Relaxed structures: Pmc21 InGaN2(100) [wurtzite (11-20)] on R-3m Ba3Nb2O8(0001)

2 cells of InGaN2(100) on 2 of Ba3Nb2O8(0001), with [010] along [1-210]; the film is strained by +2.7% and −4.6% in the plane and +0.7% along its normal. The learned potential PET-MAD placed the film on the substrate, for up to three pairs of terminations. DFT then relaxed up to 6 Å on each side of the interface, with the rest of the substrate held and the rest of the film rigid, and the same atoms of each slab alone.

The interface (18 Ba, 28 Ga, 28 In, 56 N, 12 Nb and 48 O atoms), relaxed in r2SCAN+rVV10:
190
Lattice="6.0061 0 0 0 10.4028 0 0 0 57.6" pbc="T T F"
Ba 3 5.2 6.855
Ba 6.003 10.402 6.855
O 2.592 0.048 7.433
O 4.671 2.223 7.447
O 5.595 5.249 7.433
O 1.668 7.424 7.447
O 1.748 2.94 7.457
O 4.751 8.142 7.457
Nb 3.003 1.732 8.067
Nb 0 6.933 8.067
O 3.012 5.19 9.289
O 0.009 10.392 9.289
Ba 5.999 3.478 9.505
Ba 2.996 8.679 9.505
O 3.01 1.703 9.913
O 0.007 6.904 9.913
Nb 0 0 11.136
Nb 3.003 5.202 11.136
O 0 1.741 11.75
O 1.495 4.331 11.75
O 4.511 4.331 11.75
O 3.003 6.943 11.75
O 1.508 9.532 11.75
O 4.498 9.532 11.75
Ba 3.003 1.734 12.447
Ba 0 6.935 12.447
Ba 0 3.468 13.841
Ba 3.003 8.669 13.841
O 1.508 0.871 14.538
O 4.498 0.871 14.538
O 3.003 3.46 14.538
O 1.495 6.072 14.538
O 4.511 6.072 14.538
O 0 8.662 14.538
Nb 0 0 15.163
Nb 3.003 5.201 15.163
O 0 3.468 16.402
O 3.003 8.669 16.402
Ba 3.003 1.734 16.702
Ba 0 6.935 16.702
O 0 0 17.002
O 3.003 5.201 17.002
Nb 0 3.468 18.242
Nb 3.003 8.669 18.242
O 3.003 0.007 18.866
O 1.508 2.597 18.866
O 4.498 2.597 18.866
O 0 5.209 18.866
O 1.495 7.798 18.866
O 4.511 7.798 18.866
Ba 0 0 19.563
Ba 3.003 5.201 19.563
Ba 3.003 1.734 20.958
Ba 0 6.935 20.958
O 0 1.726 21.654
O 1.508 4.338 21.654
O 4.498 4.338 21.654
O 3.003 6.928 21.654
O 1.495 9.54 21.654
O 4.511 9.54 21.654
Nb 0 3.479 22.288
Nb 2.997 8.688 22.267
O 0.593 6.677 23.572
O 2.66 2.01 23.748
Ba 0.25 0.027 23.834
Ba 2.828 4.916 23.836
O 2.861 9.179 24.037
O 0.02 3.603 24.126
O 4.127 6.448 25.349
Nb 5.92 6.816 25.287
Nb 3.132 1.71 25.527
O 4.752 0.936 25.674
O 0.059 8.57 25.713
O 3.368 3.364 26.325
Ba 2.745 8.437 26.334
O 1.73 0.857 26.496
O 1.059 5.94 26.539
Ba 0.107 3.18 26.693
In 1.665 5.896 28.694
In 1.808 0.537 28.765
N 3.837 1.163 28.895
In 3.5 3.238 28.901
N 1.505 3.79 28.879
N 3.786 6.276 28.861
N 1.763 8.827 28.915
In 3.784 8.306 29.26
N 0.628 1.309 30.4
N 4.85 3.884 30.444
N 0.554 6.517 30.439
Ga 4.793 0.706 30.49
Ga 0.674 3.238 30.497
Ga 4.762 5.793 30.484
Ga 0.774 8.429 30.537
N 5.016 9.194 30.618
In 1.734 0.685 32.142
In 1.708 5.861 32.134
N 3.869 1.121 32.221
In 3.776 3.272 32.2
N 1.638 3.704 32.188
N 3.851 6.296 32.204
N 1.696 8.919 32.221
In 3.801 8.456 32.259
Ga 4.827 0.627 33.867
N 0.629 1.315 33.867
Ga 0.738 3.235 33.867
N 4.934 3.913 33.868
Ga 4.827 5.828 33.867
N 0.629 6.516 33.867
Ga 0.738 8.436 33.867
N 4.934 9.114 33.868
In 1.752 0.663 35.549
N 3.878 1.103 35.549
N 1.681 3.709 35.55
In 1.752 5.865 35.549
N 3.878 6.304 35.549
N 1.681 8.91 35.55
In 3.809 3.255 35.551
In 3.809 8.457 35.551
Ga 4.827 0.627 37.232
N 0.629 1.315 37.231
Ga 0.738 3.235 37.232
N 4.934 3.913 37.233
Ga 4.827 5.828 37.232
N 0.629 6.516 37.231
Ga 0.738 8.436 37.232
N 4.934 9.114 37.233
In 1.752 0.663 38.913
N 3.878 1.103 38.913
In 3.809 3.255 38.915
N 1.681 3.709 38.914
In 1.752 5.865 38.913
N 3.878 6.304 38.913
In 3.809 8.457 38.915
N 1.681 8.91 38.914
Ga 4.827 0.627 40.596
N 0.629 1.315 40.596
Ga 0.738 3.235 40.596
N 4.934 3.913 40.597
Ga 4.827 5.828 40.596
N 0.629 6.516 40.596
Ga 0.738 8.436 40.596
N 4.934 9.114 40.597
In 1.752 0.663 42.278
N 3.878 1.103 42.278
In 3.809 3.255 42.28
N 1.681 3.709 42.279
In 1.752 5.865 42.278
N 3.878 6.304 42.278
In 3.809 8.457 42.28
N 1.681 8.91 42.279
Ga 4.827 0.627 43.961
N 0.629 1.315 43.96
Ga 0.738 3.235 43.961
N 4.934 3.913 43.962
Ga 4.827 5.828 43.961
N 0.629 6.516 43.96
Ga 0.738 8.436 43.961
N 4.934 9.114 43.962
In 1.752 0.663 45.642
N 3.878 1.103 45.642
In 3.809 3.255 45.644
N 1.681 3.709 45.643
In 1.752 5.865 45.642
N 3.878 6.304 45.642
In 3.809 8.457 45.644
N 1.681 8.91 45.643
Ga 4.842 0.626 47.286
N 0.647 1.306 47.342
Ga 0.717 3.227 47.286
N 4.912 3.907 47.343
Ga 4.842 5.827 47.286
N 0.647 6.507 47.342
Ga 0.717 8.429 47.286
N 4.912 9.108 47.343
N 3.89 1.133 48.964
N 1.667 3.732 48.966
N 3.89 6.334 48.964
N 1.667 8.933 48.966
In 1.789 0.679 49.074
In 3.772 3.28 49.075
In 1.789 5.88 49.074
In 3.772 8.481 49.075
Ga 5.054 0.558 50.395
Ga 0.505 3.157 50.397
Ga 5.054 5.759 50.395
Ga 0.505 8.358 50.397
N 0.674 1.365 50.74
N 4.886 3.969 50.741
N 0.674 6.567 50.74
N 4.886 9.17 50.741

The strained slab of Pmc21 InGaN2(100) [wurtzite (11-20)] alone (28 Ga, 28 In and 56 N atoms), relaxed in r2SCAN+rVV10:
112
Lattice="6.0061 0 0 0 10.4028 0 0 0 35.84" pbc="T T F"
In 1.824 0.617 7.043
N 3.862 1.135 6.993
In 3.732 3.217 7.043
N 1.695 3.736 6.993
In 1.824 5.818 7.043
N 3.862 6.336 6.993
In 3.732 8.419 7.043
N 1.694 8.937 6.993
Ga 4.801 0.666 8.618
N 0.602 1.35 8.605
Ga 0.754 3.267 8.618
N 4.954 3.951 8.606
Ga 4.801 5.868 8.618
N 0.602 6.552 8.605
Ga 0.754 8.469 8.618
N 4.954 9.152 8.606
In 1.744 0.692 10.307
N 3.874 1.133 10.329
In 3.812 3.291 10.307
N 1.682 3.735 10.329
In 1.744 5.893 10.307
N 3.874 6.334 10.329
In 3.812 8.492 10.307
N 1.682 8.936 10.329
Ga 4.822 0.652 11.989
N 0.625 1.341 11.988
Ga 0.733 3.26 11.989
N 4.929 3.938 11.99
Ga 4.822 5.854 11.989
N 0.625 6.542 11.988
Ga 0.733 8.462 11.989
N 4.929 9.14 11.99
In 1.747 0.689 13.67
N 3.873 1.128 13.67
In 3.804 3.281 13.672
N 1.676 3.734 13.671
In 1.747 5.89 13.67
N 3.873 6.33 13.67
In 3.804 8.482 13.672
N 1.676 8.936 13.671
Ga 4.822 0.652 15.353
N 0.625 1.341 15.352
Ga 0.733 3.26 15.353
N 4.929 3.938 15.354
Ga 4.822 5.854 15.353
N 0.625 6.542 15.352
Ga 0.733 8.462 15.353
N 4.929 9.14 15.354
In 1.747 0.689 17.034
N 3.873 1.128 17.035
In 3.804 3.281 17.037
N 1.676 3.734 17.035
In 1.747 5.89 17.034
N 3.873 6.33 17.035
In 3.804 8.482 17.037
N 1.676 8.936 17.035
Ga 4.822 0.652 18.717
N 0.625 1.341 18.717
Ga 0.733 3.26 18.717
N 4.929 3.938 18.719
Ga 4.822 5.854 18.717
N 0.625 6.542 18.717
Ga 0.733 8.462 18.717
N 4.929 9.14 18.719
In 1.747 0.689 20.399
N 3.873 1.128 20.399
In 3.804 3.281 20.401
N 1.676 3.734 20.4
In 1.747 5.89 20.399
N 3.873 6.33 20.399
In 3.804 8.482 20.401
N 1.676 8.936 20.4
Ga 4.822 0.652 22.082
N 0.625 1.341 22.081
Ga 0.733 3.26 22.082
N 4.929 3.938 22.083
Ga 4.822 5.854 22.082
N 0.625 6.542 22.081
Ga 0.733 8.462 22.082
N 4.929 9.14 22.083
In 1.747 0.689 23.763
N 3.873 1.128 23.764
In 3.804 3.281 23.766
N 1.676 3.734 23.764
In 1.747 5.89 23.763
N 3.873 6.33 23.764
In 3.804 8.482 23.766
N 1.676 8.936 23.764
Ga 4.837 0.651 25.407
Ga 0.712 3.253 25.407
Ga 4.837 5.853 25.407
Ga 0.712 8.454 25.407
N 0.643 1.332 25.463
N 4.907 3.933 25.464
N 0.643 6.533 25.463
N 4.907 9.134 25.464
N 3.885 1.158 27.085
N 1.662 3.757 27.087
N 3.885 6.36 27.085
N 1.662 8.959 27.087
In 1.784 0.705 27.195
In 3.767 3.306 27.196
In 1.784 5.906 27.195
In 3.767 8.507 27.196
Ga 5.049 0.584 28.516
Ga 0.5 3.183 28.518
Ga 5.049 5.785 28.516
Ga 0.5 8.384 28.518
N 0.669 1.391 28.861
N 4.881 3.994 28.862
N 0.669 6.593 28.861
N 4.881 9.196 28.862

The interface (18 Ba, 28 Ga, 28 In, 56 N, 12 Nb and 48 O atoms), relaxed in r2SCAN+rVV10:
190
Lattice="6.0061 0 0 0 10.4028 0 0 0 57.6" pbc="T T F"
Ba 3 5.2 6.849
Ba 6.003 10.402 6.849
O 2.592 0.048 7.427
O 4.671 2.223 7.441
O 5.595 5.249 7.427
O 1.668 7.424 7.441
O 1.748 2.94 7.451
O 4.751 8.142 7.451
Nb 3.003 1.732 8.061
Nb 0 6.933 8.061
O 3.012 5.19 9.284
O 0.009 10.392 9.284
Ba 5.999 3.478 9.499
Ba 2.996 8.679 9.499
O 3.01 1.703 9.907
O 0.007 6.904 9.907
Nb 0 0 11.13
Nb 3.003 5.202 11.13
O 0 1.741 11.744
O 1.495 4.331 11.744
O 4.511 4.331 11.744
O 3.003 6.943 11.744
O 1.508 9.532 11.744
O 4.498 9.532 11.744
Ba 3.003 1.734 12.441
Ba 0 6.935 12.441
Ba 0 3.468 13.835
Ba 3.003 8.669 13.835
O 1.508 0.871 14.532
O 4.498 0.871 14.532
O 3.003 3.46 14.532
O 1.495 6.072 14.532
O 4.511 6.072 14.532
O 0 8.662 14.532
Nb 0 0 15.157
Nb 3.003 5.201 15.157
O 0 3.468 16.396
O 3.003 8.669 16.396
Ba 3.003 1.734 16.696
Ba 0 6.935 16.696
O 0 0 16.996
O 3.003 5.201 16.996
Nb 0 3.468 18.236
Nb 3.003 8.669 18.236
O 3.003 0.007 18.861
O 1.508 2.597 18.861
O 4.498 2.597 18.861
O 0 5.209 18.861
O 1.495 7.798 18.861
O 4.511 7.798 18.861
Ba 0 0 19.557
Ba 3.003 5.201 19.557
Ba 3.003 1.734 20.952
Ba 0 6.935 20.952
O 0 1.726 21.648
O 1.508 4.338 21.648
O 4.498 4.338 21.648
O 3.003 6.928 21.648
O 1.495 9.54 21.648
O 4.511 9.54 21.648
Nb 0.005 3.464 22.292
Nb 2.994 8.689 22.258
O 2.686 2.132 23.465
Ba 2.907 5.086 23.79
O 0.557 6.536 23.897
Ba 0.176 10.36 23.857
O 2.835 9.034 24.047
O 5.967 3.475 24.135
Nb 2.966 1.84 25.268
O 4.089 6.637 25.541
O 4.475 0.851 25.635
Nb 5.9 6.825 25.608
O 0.08 8.598 25.936
O 1.512 0.957 25.998
O 3.202 3.458 26.108
Ba 3.165 8.994 26.462
Ba 5.895 3.051 26.627
O 0.612 5.765 27.076
Ga 1.455 5.431 28.737
N 3.264 0.94 28.801
N 1.411 3.529 28.834
N 3.19 6.188 28.856
N 1.493 8.786 28.906
Ga 3.037 2.751 29.142
Ga 1.609 0.184 29.231
Ga 3.038 7.897 29.434
In 4.367 0.325 30.519
In 0.338 2.966 30.546
In 4.304 5.453 30.471
N 0.426 5.885 30.516
In 0.302 8.024 30.503
N 0.452 0.798 30.629
N 4.21 3.308 30.587
N 4.256 8.591 30.707
N 3.198 0.925 32.239
Ga 1.379 5.459 32.221
N 3.199 6.12 32.23
N 1.459 8.713 32.227
Ga 1.393 0.232 32.289
Ga 3.271 2.845 32.29
N 1.475 3.539 32.259
Ga 3.272 8.037 32.334
In 4.312 0.284 33.932
N 0.432 0.724 33.932
In 0.363 2.877 33.934
N 4.241 3.33 33.933
In 4.312 5.486 33.932
N 0.432 5.925 33.932
In 0.363 8.078 33.934
N 4.241 8.531 33.933
Ga 1.381 0.248 35.615
N 3.19 0.936 35.614
Ga 3.298 2.856 35.615
N 1.488 3.534 35.616
Ga 1.381 5.449 35.615
N 3.19 6.138 35.614
Ga 3.298 8.057 35.615
N 1.488 8.735 35.616
In 4.312 0.284 37.296
N 0.432 0.724 37.296
In 0.363 2.877 37.298
N 4.241 3.33 37.297
In 4.312 5.486 37.296
N 0.432 5.925 37.296
In 0.363 8.078 37.298
N 4.241 8.531 37.297
Ga 1.381 0.248 38.979
N 3.19 0.936 38.979
Ga 3.298 2.856 38.979
N 1.488 3.534 38.98
Ga 1.381 5.449 38.979
N 3.19 6.138 38.979
Ga 3.298 8.057 38.979
N 1.488 8.735 38.98
In 4.312 0.284 40.661
N 0.432 0.724 40.661
In 0.363 2.877 40.663
N 4.241 3.33 40.662
In 4.312 5.486 40.661
N 0.432 5.925 40.661
In 0.363 8.078 40.663
N 4.241 8.531 40.662
Ga 1.381 0.248 42.344
N 3.19 0.936 42.343
Ga 3.298 2.856 42.344
N 1.488 3.534 42.345
Ga 1.381 5.449 42.344
N 3.19 6.138 42.343
Ga 3.298 8.057 42.344
N 1.488 8.735 42.345
In 4.312 0.284 44.025
N 0.432 0.724 44.025
In 0.363 2.877 44.027
N 4.241 3.33 44.026
In 4.312 5.486 44.025
N 0.432 5.925 44.025
In 0.363 8.078 44.027
N 4.241 8.531 44.026
Ga 1.381 0.248 45.708
N 3.19 0.936 45.708
Ga 3.298 2.856 45.708
N 1.488 3.534 45.709
Ga 1.381 5.449 45.708
N 3.19 6.138 45.708
Ga 3.298 8.057 45.708
N 1.488 8.735 45.709
In 4.311 0.284 47.381
N 0.434 0.725 47.376
In 0.37 2.882 47.385
N 4.245 3.326 47.376
In 4.311 5.485 47.381
N 0.434 5.926 47.376
In 0.37 8.084 47.385
N 4.245 8.527 47.376
Ga 1.363 0.262 49.082
N 3.172 0.945 49.089
Ga 3.319 2.863 49.084
N 1.51 3.544 49.092
Ga 1.363 5.463 49.082
N 3.172 6.147 49.089
Ga 3.319 8.065 49.084
N 1.51 8.745 49.092
In 4.41 0.203 50.632
In 0.274 2.805 50.638
In 4.41 5.404 50.632
In 0.274 8.007 50.638
N 0.435 0.736 50.715
N 4.247 3.333 50.721
N 0.435 5.938 50.715
N 4.247 8.534 50.721

The strained slab of Pmc21 InGaN2(100) [wurtzite (11-20)] alone (28 Ga, 28 In and 56 N atoms), relaxed in r2SCAN+rVV10:
112
Lattice="6.0061 0 0 0 10.4028 0 0 0 35.84" pbc="T T F"
N 3.221 0.991 6.981
N 1.43 3.591 6.982
N 3.221 6.192 6.981
N 1.431 8.793 6.982
Ga 1.597 0.18 7.324
Ga 3.054 2.781 7.324
Ga 1.597 5.382 7.324
Ga 3.054 7.982 7.324
In 4.338 0.311 8.643
In 0.314 2.911 8.645
In 4.338 5.512 8.643
In 0.314 8.113 8.645
N 0.432 0.766 8.758
N 4.219 3.367 8.758
N 0.432 5.967 8.758
N 4.219 8.569 8.758
Ga 1.387 0.258 10.429
N 3.196 0.94 10.378
Ga 3.266 2.86 10.43
N 1.455 3.539 10.38
Ga 1.387 5.459 10.429
N 3.196 6.141 10.378
Ga 3.266 8.062 10.43
N 1.455 8.74 10.38
In 4.302 0.3 12.073
N 0.421 0.74 12.074
In 0.353 2.893 12.076
N 4.23 3.346 12.074
In 4.302 5.502 12.073
N 0.421 5.941 12.074
In 0.353 8.094 12.076
N 4.23 8.547 12.074
Ga 1.371 0.264 13.756
N 3.179 0.952 13.756
Ga 3.288 2.872 13.756
N 1.477 3.55 13.758
Ga 1.371 5.465 13.756
N 3.179 6.154 13.756
Ga 3.288 8.073 13.756
N 1.477 8.751 13.758
In 4.302 0.3 15.438
N 0.421 0.74 15.438
In 0.353 2.893 15.44
N 4.23 3.346 15.439
In 4.302 5.502 15.438
N 0.421 5.941 15.438
In 0.353 8.094 15.44
N 4.23 8.547 15.439
Ga 1.371 0.264 17.121
N 3.179 0.952 17.12
Ga 3.288 2.872 17.121
N 1.477 3.55 17.122
Ga 1.371 5.465 17.121
N 3.179 6.154 17.12
Ga 3.288 8.073 17.121
N 1.477 8.751 17.122
In 4.302 0.3 18.802
N 0.421 0.74 18.803
In 0.353 2.893 18.805
N 4.23 3.346 18.803
In 4.302 5.502 18.802
N 0.421 5.941 18.803
In 0.353 8.094 18.805
N 4.23 8.547 18.803
Ga 1.371 0.264 20.485
N 3.179 0.952 20.485
Ga 3.288 2.872 20.485
N 1.477 3.55 20.487
Ga 1.371 5.465 20.485
N 3.179 6.154 20.485
Ga 3.288 8.073 20.485
N 1.477 8.751 20.487
In 4.302 0.3 22.167
N 0.421 0.74 22.167
In 0.353 2.893 22.169
N 4.23 3.346 22.168
In 4.302 5.502 22.167
N 0.421 5.941 22.167
In 0.353 8.094 22.169
N 4.23 8.547 22.168
Ga 1.371 0.264 23.85
N 3.179 0.952 23.849
Ga 3.288 2.872 23.85
Ga 1.371 5.465 23.85
N 3.179 6.154 23.849
Ga 3.288 8.073 23.85
N 1.477 3.55 23.851
N 1.477 8.751 23.851
In 4.3 0.3 25.522
N 0.424 0.741 25.517
In 0.36 2.898 25.527
N 4.235 3.342 25.518
In 4.3 5.501 25.522
N 0.424 5.942 25.517
In 0.36 8.1 25.527
N 4.235 8.543 25.518
Ga 1.352 0.277 27.224
N 3.161 0.961 27.231
Ga 3.309 2.879 27.226
N 1.499 3.56 27.233
Ga 1.352 5.479 27.224
N 3.161 6.163 27.231
Ga 3.309 8.081 27.226
N 1.499 8.761 27.233
In 4.399 0.219 28.774
In 0.263 2.821 28.779
In 4.399 5.42 28.774
In 0.263 8.023 28.779
N 0.424 0.752 28.856
N 4.236 3.349 28.862
N 0.424 5.953 28.856
N 4.236 8.55 28.862
